Relaxed structures from a DFT study of interstitial Si inside the layer in free-standing monolayer MoSi2N4

They can include metastable forms and reference structures, such as a clean host or a free molecule. Learned potentials proposed many of the starting structures, and made any amorphous part.

A slab (Mo36N144Si73, charge +1, net moment 3 μB), relaxed in r2SCAN+rVV10:
253
Lattice="17.3378 0 0 -8.6689 15.015 0 0 0 23" pbc="T T F"
N 1.463 0.845 7.939
N 15.875 0.845 7.94
N 0 3.415 7.903
N -5.712 13.308 7.903
N 5.712 13.308 7.903
N 8.669 13.325 7.939
N 4.341 0.83 8.035
N 7.226 0.834 8.045
N 10.112 0.834 8.045
N 12.996 0.83 8.035
N 2.89 3.345 8.035
N 5.779 3.337 8.044
N 8.669 3.337 8.042
N 11.559 3.337 8.044
N 14.448 3.345 8.035
N 4.335 5.841 8.045
N 7.224 5.839 8.042
N 10.113 5.839 8.042
N 13.003 5.841 8.045
N -1.449 5.86 8.038
N 1.449 5.86 8.038
N -2.889 8.342 8.044
N 0 8.348 8.04
N 2.889 8.342 8.044
N 5.778 8.34 8.045
N 8.669 8.342 8.044
N 11.56 8.34 8.045
N -4.319 10.831 8.038
N -1.44 10.842 8.04
N 1.44 10.842 8.04
N 4.319 10.831 8.038
N 7.217 10.84 8.035
N 10.121 10.84 8.035
N -2.87 13.34 8.038
N 0 13.346 8.044
N 2.87 13.34 8.038
Si 0 1.745 8.34
Si -7.158 14.143 8.341
Si 7.158 14.142 8.341
Si 2.902 1.676 8.509
Si 5.784 1.669 8.533
Si 8.669 1.671 8.534
Si 11.554 1.669 8.533
Si 14.435 1.676 8.509
Si -1.446 4.195 8.508
Si 1.446 4.195 8.508
Si 4.337 4.175 8.533
Si 7.225 4.172 8.532
Si 10.113 4.172 8.532
Si 13.001 4.175 8.533
Si -2.893 6.68 8.535
Si 0 6.685 8.531
Si 2.893 6.68 8.535
Si 5.781 6.673 8.534
Si 8.669 6.672 8.532
Si 11.557 6.673 8.534
Si -4.331 9.17 8.535
Si -1.444 9.177 8.533
Si 1.444 9.177 8.533
Si 4.331 9.17 8.535
Si 7.222 9.171 8.533
Si 10.116 9.171 8.533
Si -5.759 11.666 8.508
Si -2.88 11.673 8.531
Si 0 11.677 8.533
Si 2.88 11.673 8.531
Si 5.759 11.665 8.508
Si 8.669 11.664 8.509
Si -4.313 14.17 8.508
Si -1.438 14.181 8.535
Si 1.438 14.181 8.535
Si 4.313 14.17 8.508
N 0 1.927 10.095
N -7.001 14.052 10.096
N 7.001 14.052 10.096
Mo 0 0.001 10.317
N 2.885 1.666 10.253
N 5.776 1.667 10.27
N 8.669 1.67 10.27
N 11.562 1.667 10.27
N 14.453 1.666 10.253
N -1.445 4.186 10.255
N 1.444 4.186 10.255
N 4.331 4.169 10.27
N 7.223 4.171 10.269
N 10.114 4.171 10.269
N 13.006 4.169 10.27
N -2.891 6.675 10.272
N 0 6.678 10.268
N 2.891 6.675 10.272
N 5.781 6.673 10.27
N 8.669 6.674 10.269
N 11.557 6.673 10.27
N -4.334 9.174 10.272
N -1.445 9.176 10.269
N 1.445 9.176 10.269
N 4.334 9.174 10.272
N 7.225 9.18 10.27
N 10.113 9.18 10.27
N -5.766 11.671 10.255
N -2.886 11.676 10.269
N 0 11.678 10.269
N 2.885 11.676 10.268
N 5.766 11.671 10.255
N 8.669 11.684 10.253
N -4.322 14.173 10.255
N -1.443 14.182 10.272
N 1.443 14.182 10.272
N 4.321 14.173 10.255
Mo 8.669 0.002 11.514
Mo -1.444 2.515 11.5
Mo 1.444 2.515 11.5
Mo 4.328 2.499 11.512
Mo 7.223 2.503 11.513
Mo 10.115 2.503 11.513
Mo 13.01 2.499 11.512
Mo -2.886 5.006 11.512
Mo 0 5.011 11.511
Mo 2.886 5.006 11.512
Mo 5.778 5.004 11.513
Mo 8.669 5.005 11.513
Mo 11.559 5.004 11.513
Mo -1.445 7.51 11.514
Mo 1.445 7.51 11.514
Mo 4.336 7.507 11.514
Mo 7.225 7.509 11.513
Mo 10.113 7.509 11.513
Mo 13.002 7.507 11.514
Mo -5.777 10.014 11.512
Mo -2.888 10.009 11.514
Mo 0 10.01 11.514
Mo 2.888 10.009 11.514
Mo 5.777 10.014 11.512
Mo 8.669 10.017 11.512
Mo -7.213 12.507 11.5
Mo -4.33 12.51 11.511
Mo -1.443 12.512 11.514
Mo 1.443 12.512 11.514
Mo 4.33 12.51 11.511
Mo 7.213 12.507 11.5
Mo -5.769 15.008 11.5
Mo -2.891 15.011 11.512
Mo 2.891 15.011 11.512
Mo 5.769 15.008 11.5
Si 0 0 12.513
N 2.874 1.66 12.754
N 5.774 1.667 12.754
N 8.669 1.67 12.757
N 11.564 1.667 12.754
N 14.463 1.66 12.754
N -1.436 4.167 12.761
N 1.436 4.167 12.761
N 4.33 4.167 12.754
N 7.223 4.17 12.757
N 10.115 4.17 12.757
N 13.007 4.167 12.754
N -2.891 6.673 12.755
N 0 6.676 12.757
N 2.891 6.673 12.755
N 5.781 6.673 12.757
N 8.669 6.675 12.757
N 11.557 6.673 12.757
N -4.335 9.176 12.755
N -1.445 9.176 12.758
N 1.445 9.176 12.758
N 4.335 9.176 12.755
N 7.225 9.181 12.754
N 10.113 9.181 12.754
N -5.778 11.688 12.761
N -2.887 11.677 12.757
N 0 11.678 12.758
N 2.887 11.677 12.757
N 5.778 11.688 12.761
N 8.669 11.696 12.754
N -4.342 14.175 12.761
N -1.445 14.182 12.755
N 1.445 14.182 12.755
N 4.342 14.175 12.761
N 0 1.687 12.924
N -7.208 14.172 12.924
N 7.208 14.172 12.924
Si 2.888 1.668 14.503
Si 5.78 1.669 14.492
Si 8.669 1.67 14.494
Si 11.558 1.669 14.491
Si 14.45 1.668 14.503
Si -1.446 4.183 14.506
Si 1.446 4.183 14.506
Si 4.335 4.171 14.492
Si 7.224 4.171 14.494
Si 10.113 4.171 14.494
Si 13.003 4.171 14.492
Si -2.892 6.677 14.492
Si 0 6.68 14.494
Si 2.892 6.677 14.492
Si 5.781 6.673 14.494
Si 8.669 6.673 14.494
Si 11.557 6.673 14.494
Si -4.333 9.172 14.492
Si -1.445 9.176 14.495
Si 1.444 9.176 14.495
Si 4.333 9.172 14.492
Si 7.224 9.175 14.492
Si 10.114 9.175 14.492
Si -5.769 11.672 14.506
Si -2.884 11.675 14.494
Si 0 11.678 14.495
Si 2.884 11.675 14.494
Si 5.769 11.672 14.505
Si 8.669 11.68 14.503
Si -4.323 14.176 14.506
Si -1.441 14.182 14.492
Si 1.441 14.182 14.492
Si 4.323 14.176 14.505
Si 0 1.711 14.669
Si -7.187 14.16 14.669
Si 7.187 14.16 14.669
N 4.335 0.833 14.981
N 7.224 0.835 14.981
N 10.114 0.835 14.981
N 13.003 0.833 14.981
N 2.889 3.338 14.981
N 5.778 3.336 14.981
N 8.669 3.338 14.984
N 11.56 3.336 14.981
N 14.449 3.338 14.981
N -1.448 5.849 14.982
N 1.448 5.849 14.982
N 4.335 5.839 14.981
N 7.225 5.839 14.984
N 10.113 5.839 14.984
N 13.003 5.839 14.981
N -2.89 8.342 14.982
N 0 8.344 14.986
N 2.89 8.342 14.982
N 5.78 8.342 14.981
N 8.669 8.343 14.981
N 11.558 8.342 14.981
N -4.327 10.837 14.982
N -1.443 10.843 14.986
N 1.443 10.843 14.986
N 4.327 10.837 14.982
N 7.223 10.845 14.981
N 10.115 10.845 14.981
N -2.88 13.344 14.982
N 0 13.347 14.982
N 2.88 13.344 14.982
N 1.459 0.842 15.097
N 15.879 0.842 15.097
N 0 3.388 15.07
N -5.735 13.322 15.07
N 5.735 13.322 15.07
N 8.669 13.331 15.097

A slab (Mo36N144Si73, charge +1, net moment 1 μB), relaxed in r2SCAN+rVV10:
253
Lattice="17.3378 0 0 -8.6689 15.015 0 0 0 23" pbc="T T F"
N 15.86 0.85 7.92
N -0.005 3.412 7.919
N -5.717 13.305 7.918
N 5.711 13.307 7.894
N 8.665 13.309 7.919
N 1.441 0.832 7.994
N 4.332 0.829 8.045
N 10.108 0.834 8.049
N 12.99 0.831 8.036
N 2.884 3.338 8.045
N 8.666 3.337 8.048
N 11.556 3.337 8.05
N 14.444 3.348 8.041
N 7.222 5.837 8.048
N 10.112 5.838 8.049
N -1.45 5.86 8.046
N 1.446 5.857 8.045
N -0.001 8.347 8.048
N 2.888 8.341 8.05
N 5.776 8.337 8.05
N 8.668 8.34 8.05
N -4.319 10.83 8.046
N -1.441 10.841 8.048
N 1.439 10.841 8.045
N 4.318 10.83 8.04
N 7.214 10.834 8.036
N 10.121 10.836 8.041
N -2.874 13.34 8.045
N -0.002 13.346 8.05
N 2.869 13.34 8.04
N 7.221 0.833 8.051
N 5.775 3.334 8.051
N 4.332 5.837 8.052
N 13.001 5.842 8.052
N -2.889 8.342 8.051
N 11.559 8.339 8.052
Si 7.163 14.145 8.331
Si -0.026 1.743 8.351
Si -7.173 14.12 8.351
Si 2.895 1.672 8.532
Si 5.779 1.667 8.542
Si 8.665 1.67 8.539
Si 11.55 1.669 8.537
Si 14.429 1.675 8.507
Si -1.451 4.196 8.518
Si 1.443 4.192 8.519
Si 4.333 4.171 8.542
Si 7.222 4.17 8.539
Si 10.11 4.171 8.539
Si 12.997 4.176 8.54
Si -2.894 6.68 8.543
Si -0.001 6.684 8.539
Si 2.891 6.678 8.542
Si 5.778 6.67 8.54
Si 8.667 6.67 8.539
Si 11.555 6.672 8.541
Si -4.331 9.169 8.543
Si -1.444 9.177 8.54
Si 1.443 9.176 8.539
Si 4.33 9.169 8.54
Si 7.22 9.168 8.537
Si 10.115 9.168 8.54
Si -5.76 11.661 8.517
Si -2.881 11.673 8.539
Si -0.001 11.677 8.538
Si 2.879 11.673 8.533
Si 5.759 11.668 8.505
Si 8.665 11.658 8.506
Si -4.317 14.169 8.519
Si -1.44 14.18 8.542
Si 1.437 14.181 8.539
Si 4.315 14.168 8.505
N -0.029 1.923 10.115
N -7.018 14.027 10.113
N 7.016 14.06 10.07
Mo 0.014 0.009 10.335
N 2.885 1.666 10.27
N 5.774 1.666 10.279
N 8.668 1.67 10.276
N 11.561 1.668 10.274
N 14.451 1.669 10.254
N -1.448 4.19 10.266
N 1.442 4.183 10.264
N 4.329 4.168 10.279
N 7.222 4.17 10.276
N 10.113 4.17 10.276
N 13.004 4.17 10.277
N -2.892 6.676 10.28
N 0 6.678 10.277
N 2.891 6.675 10.279
N 5.779 6.672 10.276
N 8.668 6.673 10.276
N 11.556 6.672 10.278
N -4.334 9.173 10.28
N -1.444 9.177 10.277
N 1.446 9.177 10.275
N 4.336 9.175 10.276
N 7.225 9.178 10.274
N 10.113 9.177 10.277
N -5.764 11.666 10.266
N -2.886 11.676 10.277
N 0.001 11.679 10.275
N 2.888 11.677 10.271
N 5.771 11.676 10.254
N 8.671 11.681 10.254
N -4.325 14.173 10.263
N -1.443 14.181 10.279
N 1.445 14.183 10.276
N 4.328 14.175 10.253
Mo 8.67 0.002 11.519
Mo -1.453 2.524 11.511
Mo 1.448 2.514 11.515
Mo 4.329 2.5 11.522
Mo 7.222 2.502 11.52
Mo 10.115 2.502 11.518
Mo 13.008 2.5 11.516
Mo -2.888 5.009 11.521
Mo 0 5.012 11.521
Mo 2.883 5.007 11.521
Mo 5.777 5.004 11.52
Mo 8.668 5.004 11.52
Mo 11.558 5.004 11.52
Mo -1.445 7.511 11.521
Mo 1.446 7.511 11.521
Mo 4.336 7.508 11.519
Mo 7.224 7.509 11.519
Mo 10.112 7.508 11.52
Mo 13.002 7.507 11.522
Mo -5.776 10.01 11.521
Mo -2.887 10.009 11.521
Mo 0.002 10.011 11.52
Mo 2.89 10.011 11.517
Mo 5.78 10.017 11.514
Mo 8.669 10.016 11.516
Mo -7.21 12.496 11.51
Mo -4.329 12.51 11.521
Mo -1.441 12.512 11.52
Mo 1.446 12.513 11.517
Mo 4.335 12.513 11.511
Mo 7.223 12.517 11.497
Mo -5.768 15.012 11.515
Mo -2.892 15.009 11.521
Mo 2.896 15.012 11.514
Mo 5.782 15.012 11.497
Si 0.01 0.006 12.531
N 2.879 1.663 12.768
N 5.775 1.666 12.762
N 8.669 1.67 12.763
N 11.565 1.666 12.758
N 14.465 1.663 12.759
N -1.438 4.172 12.772
N 1.437 4.17 12.773
N 4.33 4.169 12.762
N 7.222 4.17 12.764
N 10.114 4.17 12.763
N 13.006 4.167 12.761
N -2.891 6.675 12.763
N 0.001 6.678 12.765
N 2.891 6.675 12.762
N 5.78 6.674 12.763
N 8.668 6.674 12.763
N 11.556 6.672 12.764
N -4.334 9.175 12.763
N -1.443 9.177 12.765
N 1.447 9.178 12.763
N 4.338 9.179 12.758
N 7.225 9.183 12.758
N 10.112 9.18 12.761
N -5.775 11.684 12.771
N -2.885 11.677 12.765
N 0.003 11.68 12.763
N 2.892 11.68 12.759
N 5.785 11.695 12.76
N 8.672 11.696 12.759
N -4.34 14.175 12.773
N -1.443 14.182 12.762
N 1.449 14.183 12.758
N 4.351 14.178 12.76
N 0 1.691 12.934
N -7.205 14.169 12.934
N 7.214 14.175 12.928
Si 2.891 1.669 14.515
Si 5.781 1.669 14.5
Si 8.67 1.671 14.5
Si 11.559 1.67 14.496
Si 14.451 1.669 14.509
Si -1.445 4.186 14.516
Si 1.447 4.186 14.516
Si 4.336 4.173 14.5
Si 7.224 4.171 14.501
Si 10.113 4.171 14.501
Si 13.003 4.172 14.498
Si -2.891 6.678 14.5
Si 0.002 6.682 14.502
Si 2.894 6.679 14.499
Si 5.781 6.673 14.5
Si 8.669 6.673 14.501
Si 11.557 6.673 14.501
Si -4.332 9.172 14.5
Si -1.442 9.178 14.502
Si 1.447 9.178 14.5
Si 4.336 9.174 14.495
Si 7.225 9.176 14.496
Si 10.114 9.175 14.498
Si -5.767 11.672 14.516
Si -2.882 11.676 14.502
Si 0.003 11.68 14.5
Si 2.888 11.678 14.496
Si 5.772 11.674 14.505
Si 8.67 11.681 14.509
Si -4.321 14.176 14.516
Si -1.439 14.182 14.499
Si 1.444 14.183 14.495
Si 4.327 14.177 14.505
Si 0.001 1.713 14.679
Si -7.185 14.16 14.679
Si 7.189 14.161 14.673
N 4.337 0.833 14.993
N 7.226 0.835 14.988
N 10.116 0.836 14.986
N 13.004 0.833 14.984
N 2.89 3.34 14.993
N 5.779 3.337 14.989
N 8.669 3.338 14.991
N 11.56 3.336 14.987
N 14.449 3.339 14.988
N 4.336 5.84 14.989
N 7.225 5.839 14.991
N 10.113 5.839 14.991
N 13.003 5.839 14.988
N -1.446 5.852 14.992
N 1.449 5.852 14.992
N -2.888 8.343 14.991
N 0.003 8.347 14.992
N 2.893 8.344 14.987
N 5.781 8.343 14.986
N 8.669 8.343 14.987
N 11.558 8.342 14.988
N -4.325 10.837 14.991
N -1.439 10.844 14.992
N 1.447 10.846 14.99
N 4.331 10.839 14.983
N 7.223 10.846 14.984
N 10.116 10.845 14.988
N -2.876 13.344 14.992
N 0.004 13.349 14.987
N 2.883 13.346 14.983
N 1.459 0.843 15.106
N 15.879 0.843 15.104
N 0 3.389 15.08
N -5.734 13.321 15.08
N 5.737 13.323 15.072
N 8.669 13.331 15.104

A slab (Mo36N144Si73, charge +2, net moment 2 μB), relaxed in HSE06:
253
Lattice="17.2989 0 0 -8.6494 14.9813 0 0 0 23" pbc="T T F"
N 1.442 0.802 7.947
N 4.401 0.784 7.916
N 15.781 0.784 7.914
N -0.006 3.327 8
N 2.882 3.323 8.014
N 1.441 5.896 7.97
N 7.229 0.823 8.06
N 10.091 0.829 8.067
N 12.953 0.823 8.059
N 5.767 3.323 8.06
N 8.65 3.328 8.067
N 11.531 3.328 8.067
N 14.412 3.323 8.058
N -1.439 5.828 8.066
N 4.321 5.826 8.067
N 7.206 5.824 8.067
N 10.091 5.825 8.064
N 12.975 5.824 8.067
N -2.882 8.321 8.07
N -0.003 8.338 8.07
N 2.886 8.337 8.07
N 5.765 8.32 8.07
N 8.649 8.32 8.065
N 11.533 8.321 8.065
N -4.322 10.815 8.068
N -1.439 10.817 8.07
N 1.442 10.821 8.067
N 4.323 10.816 8.069
N 7.206 10.815 8.067
N 10.091 10.817 8.065
N -5.757 13.308 8.056
N -2.864 13.298 8.062
N 0.006 13.311 8.064
N 2.878 13.31 8.064
N 5.748 13.298 8.061
N 8.641 13.308 8.055
Si -0.074 1.602 8.334
Si 2.957 1.597 8.337
Si 1.437 4.242 8.365
Si 5.793 1.65 8.526
Si 14.389 1.651 8.524
Si -1.46 4.167 8.541
Si 4.34 4.166 8.546
Si -0.01 6.685 8.546
Si 2.892 6.684 8.547
Si -5.763 11.641 8.55
Si 8.647 11.641 8.549
Si -7.208 14.123 8.52
Si -4.299 14.126 8.524
Si -1.428 14.14 8.55
Si 4.312 14.14 8.549
Si 7.183 14.127 8.522
Si 8.658 1.663 8.554
Si 11.524 1.663 8.554
Si 7.213 4.161 8.552
Si 10.091 4.163 8.552
Si 12.968 4.161 8.551
Si -2.888 6.661 8.555
Si 5.771 6.66 8.556
Si 8.651 6.657 8.551
Si 11.531 6.657 8.551
Si -4.326 9.151 8.553
Si -1.446 9.16 8.559
Si 1.442 9.165 8.558
Si 4.329 9.159 8.559
Si 7.209 9.15 8.553
Si 10.091 9.151 8.551
Si -2.878 11.641 8.556
Si 0.002 11.65 8.554
Si 2.882 11.65 8.554
Si 5.761 11.641 8.555
Si 1.442 14.146 8.552
N -0.216 1.515 10.098
N 3.102 1.51 10.103
N 1.438 4.386 10.179
N 5.777 1.658 10.275
N 8.651 1.666 10.293
N 11.532 1.667 10.292
N 14.407 1.658 10.273
Mo 1.445 2.478 10.294
N -1.435 4.161 10.281
N 4.319 4.16 10.284
N 7.203 4.16 10.291
N 10.091 4.163 10.291
N 12.979 4.161 10.291
N -2.88 6.656 10.295
N 0 6.671 10.292
N 2.883 6.67 10.292
N 5.763 6.656 10.295
N 8.649 6.658 10.291
N 11.534 6.658 10.291
N -4.326 9.154 10.292
N -1.443 9.156 10.297
N 1.442 9.158 10.297
N 4.327 9.155 10.297
N 7.21 9.154 10.292
N 10.091 9.156 10.29
N -5.768 11.657 10.289
N -2.884 11.65 10.294
N 0 11.651 10.293
N 2.884 11.651 10.293
N 5.769 11.651 10.294
N 8.653 11.657 10.289
N -4.311 14.142 10.276
N -1.437 14.147 10.289
N 1.442 14.149 10.291
N 4.321 14.147 10.288
N 7.197 14.144 10.275
N -7.207 14.161 10.268
Mo 2.903 0.003 11.501
Mo 8.652 0 11.521
Mo 11.532 0 11.521
Mo 14.411 -0.001 11.516
Mo 17.282 0.007 11.499
Mo 4.333 2.49 11.505
Mo 7.206 2.495 11.519
Mo 10.092 2.5 11.521
Mo 12.977 2.495 11.518
Mo 15.852 2.491 11.503
Mo -2.879 4.991 11.522
Mo -0.005 5.012 11.523
Mo 2.888 5.011 11.525
Mo 5.763 4.991 11.523
Mo 8.649 4.994 11.521
Mo 11.534 4.994 11.521
Mo -4.325 7.49 11.523
Mo -1.441 7.494 11.527
Mo 1.442 7.499 11.53
Mo 4.324 7.493 11.527
Mo 7.209 7.49 11.523
Mo 10.091 7.491 11.521
Mo -5.767 9.99 11.521
Mo -2.886 9.988 11.524
Mo 0 9.99 11.526
Mo 2.885 9.991 11.526
Mo 5.77 9.988 11.524
Mo 8.651 9.99 11.521
Mo -7.208 12.496 11.515
Mo -4.325 12.488 11.519
Mo -1.44 12.484 11.522
Mo 1.442 12.485 11.523
Mo 4.324 12.485 11.522
Mo 7.21 12.489 11.518
Mo -2.876 14.979 11.517
Si 1.443 2.507 12.514
N 8.649 1.667 12.749
N 11.535 1.667 12.748
N -1.426 4.153 12.75
N 7.204 4.16 12.75
N 12.979 4.16 12.749
N -5.771 11.661 12.747
N -2.886 11.654 12.749
N 5.771 11.655 12.748
N 8.654 11.661 12.747
N -7.207 14.184 12.736
N -4.326 14.164 12.75
N 7.211 14.166 12.748
N 5.756 1.661 12.753
N 14.428 1.661 12.751
N 4.311 4.153 12.751
N 10.091 4.164 12.751
N -2.882 6.655 12.752
N 0.005 6.658 12.764
N 2.879 6.658 12.765
N 5.765 6.656 12.753
N 8.649 6.658 12.752
N 11.533 6.658 12.752
N -4.328 9.156 12.753
N -1.444 9.157 12.754
N 1.442 9.16 12.758
N 4.328 9.157 12.754
N 7.211 9.156 12.752
N 10.091 9.158 12.752
N 0 11.654 12.755
N 2.885 11.654 12.754
N -1.44 14.149 12.751
N 4.325 14.15 12.75
N 1.442 14.151 12.752
N -0.019 1.66 12.915
N 2.904 1.659 12.916
N 1.442 4.188 12.923
Si 5.78 1.661 14.502
Si 8.655 1.668 14.488
Si 11.529 1.668 14.488
Si 14.404 1.662 14.5
Si -1.442 4.163 14.504
Si 4.326 4.163 14.505
Si 7.211 4.164 14.491
Si 10.092 4.165 14.492
Si 12.972 4.164 14.49
Si -2.886 6.661 14.493
Si -0.002 6.675 14.513
Si 2.886 6.675 14.513
Si 5.77 6.661 14.494
Si 8.651 6.66 14.493
Si 11.532 6.66 14.493
Si -4.327 9.156 14.493
Si -1.446 9.161 14.494
Si 1.442 9.165 14.498
Si 4.33 9.161 14.494
Si 7.211 9.156 14.493
Si 10.091 9.156 14.492
Si -2.883 11.65 14.489
Si 5.767 11.65 14.488
Si -5.767 11.652 14.488
Si 0.001 11.655 14.494
Si 2.884 11.655 14.494
Si 8.651 11.652 14.488
Si -4.314 14.144 14.501
Si -1.435 14.148 14.491
Si 4.32 14.148 14.49
Si 7.199 14.144 14.5
Si -7.207 14.156 14.494
Si 1.442 14.151 14.492
Si -0.039 1.645 14.668
Si 2.924 1.645 14.669
Si 1.442 4.209 14.675
N 7.218 0.832 14.972
N 10.092 0.835 14.974
N 12.966 0.832 14.971
N 5.767 3.328 14.973
N 8.65 3.331 14.974
N 11.533 3.331 14.973
N 14.416 3.329 14.972
N -1.441 5.828 14.977
N 4.325 5.828 14.978
N 7.208 5.826 14.976
N 10.091 5.827 14.978
N 12.975 5.826 14.976
N -2.885 8.324 14.976
N -0.003 8.336 14.981
N 2.887 8.336 14.981
N 5.769 8.324 14.977
N 8.651 8.324 14.978
N 11.532 8.324 14.978
N -4.327 10.823 14.973
N -1.443 10.823 14.976
N 1.442 10.826 14.981
N 4.327 10.823 14.976
N 7.211 10.823 14.972
N 10.091 10.823 14.974
N -5.767 13.322 14.965
N -2.877 13.313 14.971
N 0.002 13.319 14.978
N 2.883 13.319 14.978
N 5.762 13.313 14.97
N 8.651 13.322 14.964
N 1.442 0.823 15.08
N 4.369 0.809 15.059
N 15.814 0.809 15.058
N -0.012 3.338 15.085
N 2.896 3.337 15.086
N 1.442 5.879 15.068
